Relaxed structures: Fe(110) on KTaO3(110) (cubic perovskite structure)

The metal film is strained to fit the substrate, and the learned potential PET-MAD placed it. DFT then relaxed the substrate's upper half and the film's two nearest planes, with the rest of the film rigid.

The interface (48 Fe, 9 K, 27 O and 9 Ta atoms), relaxed in r2SCAN+rVV10:
93
Lattice="-5.6299 3.981 0 -5.6299 -7.9619 0 0 0 26.183" pbc="T T F"
O -7.294 -5.971 5.5
O -7.294 -1.99 5.5
O -1.664 -1.99 5.5
K -5.757 -3.981 6.348
K -5.757 0 6.348
K -0.127 0 6.348
O -8.741 -3.981 6.815
O -3.111 -3.981 6.815
O -3.111 0 6.815
Ta -8.39 -5.972 6.911
Ta -8.39 -1.991 6.911
Ta -2.76 -1.991 6.911
O -4.484 -5.971 8.116
O -4.484 -1.99 8.116
O -4.484 1.991 8.116
O -7.201 -5.971 8.311
O -7.201 -1.99 8.311
O -1.571 -1.99 8.311
Ta -5.63 -5.971 9.638
K -8.445 -3.981 9.638
O -5.63 -3.981 9.638
K -2.815 -3.981 9.638
Ta -5.63 -1.99 9.638
O -5.63 0 9.638
K -2.815 0 9.638
O 0 0 9.638
Ta -5.63 1.991 9.638
O -7.12 -1.999 11.034
O -7.115 -5.97 11.061
O -4.319 -5.999 11.093
O -4.304 -1.989 11.084
O -1.466 -2.008 11.06
O -4.312 2 11.106
K -5.71 -3.969 12.337
K -5.645 -0.008 12.324
K -0.084 0.017 12.349
O -3.013 -3.975 12.378
Ta -2.805 -1.951 12.431
O -2.887 -0.024 12.402
Ta -8.46 -5.912 12.454
O -8.548 -3.969 12.502
Ta -8.441 -1.91 12.461
O -6.927 -1.865 13.714
O -7.032 -6.023 13.845
O -7.08 1.59 13.827
Fe -9.511 -3.913 15.127
Fe -3.444 -3.243 15.122
Fe -4.782 -5.236 15.227
Fe -5.743 -2.563 15.158
Fe -8.156 -1.926 15.233
Fe -4.282 -0.591 15.236
Fe -6.672 0.059 15.222
Fe -2.964 1.396 15.166
Fe -5.245 2.049 15.167
Fe -6.214 -7.236 15.275
Fe -7.15 -4.575 15.262
Fe -1.976 -1.233 15.288
Fe -9.025 -5.22 17.235
Fe -5.273 -3.891 17.238
Fe -7.614 -3.236 17.248
Fe -9.955 -2.578 17.236
Fe -3.859 -1.919 17.247
Fe -6.206 -1.244 17.237
Fe -8.56 -0.567 17.243
Fe -4.796 0.746 17.244
Fe -6.674 -5.889 17.276
Fe -2.456 0.084 17.259
Fe -7.139 1.406 17.258
Fe -5.728 3.394 17.257
Fe -6.198 -7.215 19.288
Fe -4.791 -5.225 19.288
Fe -7.137 -4.561 19.288
Fe -9.483 -3.898 19.288
Fe -3.383 -3.234 19.288
Fe -5.729 -2.571 19.288
Fe -8.075 -1.907 19.288
Fe -1.976 -1.244 19.288
Fe -4.322 -0.58 19.288
Fe -6.668 0.083 19.288
Fe -2.914 1.41 19.288
Fe -5.26 2.074 19.288
Fe -6.667 -5.888 21.307
Fe -9.013 -5.225 21.307
Fe -5.26 -3.898 21.307
Fe -7.606 -3.234 21.307
Fe -9.952 -2.571 21.307
Fe -3.853 -1.907 21.307
Fe -6.198 -1.244 21.307
Fe -8.544 -0.58 21.307
Fe -2.445 0.083 21.307
Fe -4.791 0.747 21.307
Fe -7.137 1.41 21.307
Fe -5.729 3.401 21.307

The substrate's slab alone (9 K, 27 O and 9 Ta atoms), relaxed in r2SCAN+rVV10:
45
Lattice="-5.6299 3.981 0 -5.6299 -7.9619 0 0 0 26.183" pbc="T T F"
O -7.294 -5.971 5.5
O -7.294 -1.99 5.5
O -1.664 -1.99 5.5
K -5.757 -3.981 6.348
K -5.757 0 6.348
K -0.127 0 6.348
O -8.741 -3.981 6.815
O -3.111 -3.981 6.815
O -3.111 0 6.815
Ta -8.39 -5.972 6.911
Ta -8.39 -1.991 6.911
Ta -2.76 -1.991 6.911
O -4.484 -5.971 8.116
O -4.484 -1.99 8.116
O -4.484 1.991 8.116
O -7.201 -5.971 8.311
O -7.201 -1.99 8.311
O -1.571 -1.99 8.311
Ta -5.63 -5.971 9.638
K -8.445 -3.981 9.638
O -5.63 -3.981 9.638
K -2.815 -3.981 9.638
Ta -5.63 -1.99 9.638
O -5.63 0 9.638
K -2.815 0 9.638
O 0 0 9.638
Ta -5.63 1.991 9.638
O -7.204 -5.971 10.961
O -7.204 -1.99 10.961
O -1.574 -1.99 10.961
O -4.489 -5.971 11.164
O -4.489 -1.99 11.164
O -4.489 1.991 11.164
Ta -8.391 -5.971 12.362
Ta -8.391 -1.99 12.362
Ta -2.762 -1.99 12.362
O -8.741 -3.981 12.457
O -3.111 -3.981 12.457
O -3.111 0 12.457
K -5.758 -3.981 12.93
K -5.758 0.001 12.93
K -0.128 0.001 12.93
O -7.299 -5.971 13.775
O -7.299 -1.99 13.775
O -1.669 -1.99 13.775

The strained film alone (48 Fe atoms), relaxed in r2SCAN+rVV10:
48
Lattice="-5.6299 3.981 0 -5.6299 -7.9619 0 0 0 26.183" pbc="T T F"
Fe -5.496 -7.267 16.044
Fe -4.089 -5.276 16.044
Fe -6.434 -4.613 16.044
Fe -8.78 -3.949 16.044
Fe -2.681 -3.286 16.044
Fe -5.027 -2.622 16.044
Fe -7.373 -1.959 16.044
Fe -1.274 -1.295 16.044
Fe -3.62 -0.632 16.044
Fe -5.965 0.032 16.044
Fe -2.212 1.359 16.044
Fe -4.558 2.022 16.044
Fe -5.968 -5.94 18.069
Fe -8.314 -5.277 18.069
Fe -4.56 -3.95 18.069
Fe -6.906 -3.286 18.069
Fe -9.252 -2.623 18.069
Fe -3.153 -1.959 18.069
Fe -5.499 -1.296 18.069
Fe -7.844 -0.632 18.069
Fe -1.745 0.031 18.069
Fe -4.091 0.695 18.069
Fe -6.437 1.358 18.069
Fe -5.029 3.349 18.069
Fe -5.51 -7.271 20.11
Fe -4.103 -5.281 20.11
Fe -6.448 -4.617 20.11
Fe -8.794 -3.954 20.11
Fe -2.695 -3.29 20.11
Fe -5.041 -2.627 20.11
Fe -7.387 -1.963 20.11
Fe -1.288 -1.3 20.11
Fe -3.633 -0.636 20.11
Fe -5.979 0.027 20.11
Fe -2.226 1.354 20.11
Fe -4.572 2.018 20.11
Fe -5.979 -5.944 22.129
Fe -8.325 -5.281 22.129
Fe -4.572 -3.954 22.129
Fe -6.917 -3.29 22.129
Fe -9.263 -2.627 22.129
Fe -3.164 -1.963 22.129
Fe -5.51 -1.3 22.129
Fe -7.856 -0.636 22.129
Fe -1.757 0.027 22.129
Fe -4.102 0.691 22.129
Fe -6.448 1.354 22.129
Fe -5.041 3.345 22.129
